Relaxed structures from a DFT study of gaseous Mo(PF3); name: (trifluorophosphine)molybdenum

They can include metastable forms and fragments. An ion may have rearranged or come apart. Learned potentials proposed many of the starting structures.

The neutral form of Mo(PF3) (3 F, 1 Mo and 1 P atoms, quintet), relaxed in ωB97X-D3(BJ):
5
pbc="F F F"
Mo 0.691 -1.374 1.676
F -1.518 0.205 -0.398
P -0.006 -0.025 0.031
F 0.503 -0.321 -1.433
F 0.33 1.515 0.125

The cation of Mo(PF3) (3 F, 1 Mo and 1 P atoms, charge +1, sextet), relaxed in ωB97X-D3(BJ):
5
pbc="F F F"
Mo 0.675 -1.504 1.767
F -1.537 0.159 -0.334
P -0.027 0.06 -0.07
F 0.524 -0.249 -1.471
F 0.365 1.534 0.109

The anion of Mo(PF3) (3 F, 1 Mo and 1 P atoms, charge -1, quartet), relaxed in ωB97X-D3(BJ):
5
pbc="F F F"
Mo 0.708 -1.392 1.695
F -1.52 0.224 -0.428
P 0.013 -0.054 0.063
F 0.489 -0.304 -1.454
F 0.311 1.527 0.124
